Relaxed structures from a DFT study of SiICH3 adsorbed on Cu(111)

They can include metastable forms and reference structures, such as a clean host or a free molecule. Learned potentials proposed many of the starting structures, and made any amorphous part.

A slab (CCu64H3ISi), relaxed in rev-vdW-DF2 with the first 32 atoms held:
70
Lattice="10.2041 0 0 -5.102 8.837 0 0 0 25" pbc="T T F"
Cu 1.276 0.736 6
Cu 3.826 0.736 6
Cu 6.378 0.736 6
Cu 8.929 0.736 6
Cu 0 2.946 6
Cu 2.551 2.946 6
Cu 5.102 2.946 6
Cu 7.653 2.946 6
Cu -1.276 5.155 6
Cu 1.275 5.155 6
Cu 3.826 5.155 6
Cu 6.378 5.155 6
Cu -2.551 7.364 6
Cu 0 7.364 6
Cu 2.551 7.364 6
Cu 5.102 7.364 6
Cu 0 0 8.083
Cu 2.551 0 8.083
Cu 5.102 0 8.083
Cu 7.653 0 8.083
Cu -1.276 2.209 8.083
Cu 1.275 2.209 8.083
Cu 3.826 2.209 8.083
Cu 6.378 2.209 8.083
Cu -2.551 4.418 8.083
Cu 0 4.418 8.083
Cu 2.551 4.418 8.083
Cu 5.102 4.418 8.083
Cu -3.827 6.628 8.083
Cu -1.276 6.628 8.083
Cu 1.276 6.628 8.083
Cu 3.826 6.628 8.083
Cu -0.041 1.491 10.129
Cu 7.632 1.487 10.135
Cu 1.248 3.704 10.135
Cu 3.796 3.7 10.147
Cu 6.352 3.697 10.141
Cu 2.521 5.911 10.14
Cu 5.074 5.911 10.145
Cu 3.79 8.122 10.137
Cu 2.511 1.485 10.16
Cu 5.082 1.486 10.16
Cu -1.304 3.71 10.165
Cu -2.567 5.904 10.177
Cu -0.041 5.906 10.179
Cu -3.848 8.118 10.178
Cu -1.306 8.109 10.168
Cu 1.23 8.111 10.181
Cu 8.879 0.68 12.219
Cu 1.213 0.781 12.25
Cu 3.789 0.78 12.202
Cu 6.347 0.767 12.235
Cu 0.056 3.009 12.195
Cu 2.537 2.974 12.22
Cu 5.042 2.973 12.218
Cu 7.538 2.986 12.213
Cu 1.28 5.182 12.198
Cu 3.789 5.176 12.223
Cu 6.303 5.173 12.2
Cu -2.632 7.406 12.249
Cu 2.52 7.363 12.21
Cu 5.047 7.37 12.21
Cu -1.315 5.119 12.312
Cu -0.007 7.402 12.253
Si -1.271 2.256 13.85
I -1.333 6.758 14.492
C -1.299 2.335 15.725
H -1.373 3.384 16.049
H 8.045 1.772 16.115
H -0.374 1.901 16.131

A slab (CCu64H3ISi), relaxed in rev-vdW-DF2 with the first 32 atoms held:
70
Lattice="10.2041 0 0 -5.102 8.837 0 0 0 25" pbc="T T F"
Cu 1.276 0.736 6
Cu 3.826 0.736 6
Cu 6.378 0.736 6
Cu 8.929 0.736 6
Cu 0 2.946 6
Cu 2.551 2.946 6
Cu 5.102 2.946 6
Cu 7.653 2.946 6
Cu -1.276 5.155 6
Cu 1.275 5.155 6
Cu 3.826 5.155 6
Cu 6.378 5.155 6
Cu -2.551 7.364 6
Cu 0 7.364 6
Cu 2.551 7.364 6
Cu 5.102 7.364 6
Cu 0 0 8.083
Cu 2.551 0 8.083
Cu 5.102 0 8.083
Cu 7.653 0 8.083
Cu -1.276 2.209 8.083
Cu 1.275 2.209 8.083
Cu 3.826 2.209 8.083
Cu 6.378 2.209 8.083
Cu -2.551 4.418 8.083
Cu 0 4.418 8.083
Cu 2.551 4.418 8.083
Cu 5.102 4.418 8.083
Cu -3.827 6.628 8.083
Cu -1.276 6.628 8.083
Cu 1.276 6.628 8.083
Cu 3.826 6.628 8.083
Cu -0.035 1.494 10.142
Cu 7.618 1.494 10.148
Cu -1.311 3.702 10.144
Cu 1.239 3.701 10.142
Cu 3.792 3.702 10.145
Cu 6.346 3.703 10.146
Cu -2.585 5.91 10.148
Cu -0.036 5.91 10.143
Cu 2.517 5.911 10.147
Cu -3.86 8.119 10.146
Cu 1.24 8.122 10.149
Cu 3.793 8.121 10.149
Cu 2.528 1.486 10.165
Cu 5.061 1.488 10.161
Cu 5.068 5.912 10.151
Cu -1.31 8.128 10.16
Cu 1.216 0.758 12.196
Cu 6.355 0.762 12.201
Cu 8.888 0.761 12.214
Cu -0.047 2.97 12.202
Cu 2.503 2.984 12.194
Cu 5.064 2.989 12.194
Cu 7.613 2.973 12.21
Cu -1.318 5.175 12.208
Cu 1.233 5.179 12.207
Cu 3.783 5.183 12.212
Cu 6.334 5.18 12.217
Cu -2.606 7.377 12.2
Cu -0.033 7.367 12.192
Cu 2.515 7.385 12.21
Cu 5.056 7.388 12.216
Cu 3.78 0.765 12.269
H 1.539 2.231 14.85
H 2.888 3.379 14.756
I 4.405 0.299 14.88
C 2.224 2.845 15.468
H 1.627 3.592 16.014
Si 3.229 1.764 16.644
